Relaxed crystal structures

SnGeS2 (Pmc21), relaxed in r2SCANh:
{"group": "Pmc2_1", "cell": {"a": 3.768, "b": 4.546, "c": 11.05}, "sites": [["Ge", "2a", 0, 0.8892, 0.13], ["Sn", "2b", 0.5, 0.3822, 0.3819], ["S", "2b", 0.5, 0.2321, 0.1486], ["S", "2a", 0, 0.768, 0.3411]]}

SnGeSe2 (P213), relaxed in r2SCANh:
{"group": "P2_13", "cell": {"a": 11.989}, "sites": [["Ge", "4a", 0.9821, 0.9821, 0.9821], ["Sn", "4a", 0.5228, 0.5228, 0.5228], ["Sn", "12b", 0.2381, 0.2209, 0.9849], ["Ge", "12b", 0.7129, 0.773, 0.9914], ["Se", "4a", 0.2098, 0.2098, 0.2098], ["Se", "4a", 0.7886, 0.7886, 0.7886], ["Se", "12b", 0.1919, 0.9416, 0.0128], ["Se", "12b", 0.7025, 0.0527, 0.0077]]}

PtGeP2 (Pbcn), relaxed in r2SCANh:
{"group": "Pbcn", "cell": {"a": 15.417, "b": 5.934, "c": 5.906}, "sites": [["Pt", "8d", 0.1569, 0.2475, 0.4604], ["P", "8d", 0.2019, 0.1299, 0.84], ["Ge", "8d", 0.1207, 0.3579, 0.0708], ["P", "8d", 0.0131, 0.1724, 0.5565]]}

Al2GeTe (I-42d), relaxed in r2SCANh:
{"group": "I-42d", "cell": {"a": 5.97, "c": 11.945}, "sites": [["Al", "8d", 0.2067, 0.25, 0.125], ["Ge", "4a", 0, 0, 0], ["Te", "4b", 0, 0, 0.5]]}

ZnGeP2 (I-42d), relaxed in r2SCANh:
{"group": "I-42d", "cell": {"a": 5.449, "c": 10.697}, "sites": [["Zn", "4a", 0, 0, 0], ["Ge", "4b", 0, 0, 0.5], ["P", "8d", 0.2558, 0.25, 0.125]]}

GeIrS2 (P21/c), relaxed in r2SCANh:
{"group": "P2_1/n", "cell": {"a": 8.148, "b": 8.143, "c": 8.674, "beta": 89.61}, "sites": [["Ir", "4e", 0.2549, 0.25, 0.2472], ["Ir", "4e", 0.2484, 0.2457, 0.7496], ["Ge", "4e", 0.344, 0.1499, 0.9977], ["Ge", "4e", 0.0013, 0.3485, 0.1416], ["S", "4e", 0.3546, 0.8549, 0.0018], ["S", "4e", 0.9989, 0.3548, 0.8645], ["S", "4e", 0.1308, 0.002, 0.3152], ["S", "4e", 0.8676, 0.0036, 0.3122]]}

Ga2GeTe (I-42d), relaxed in r2SCANh:
{"group": "I-42d", "cell": {"a": 5.947, "c": 11.916}, "sites": [["Ga", "8d", 0.2053, 0.25, 0.125], ["Ge", "4a", 0, 0, 0], ["Te", "4b", 0, 0, 0.5]]}
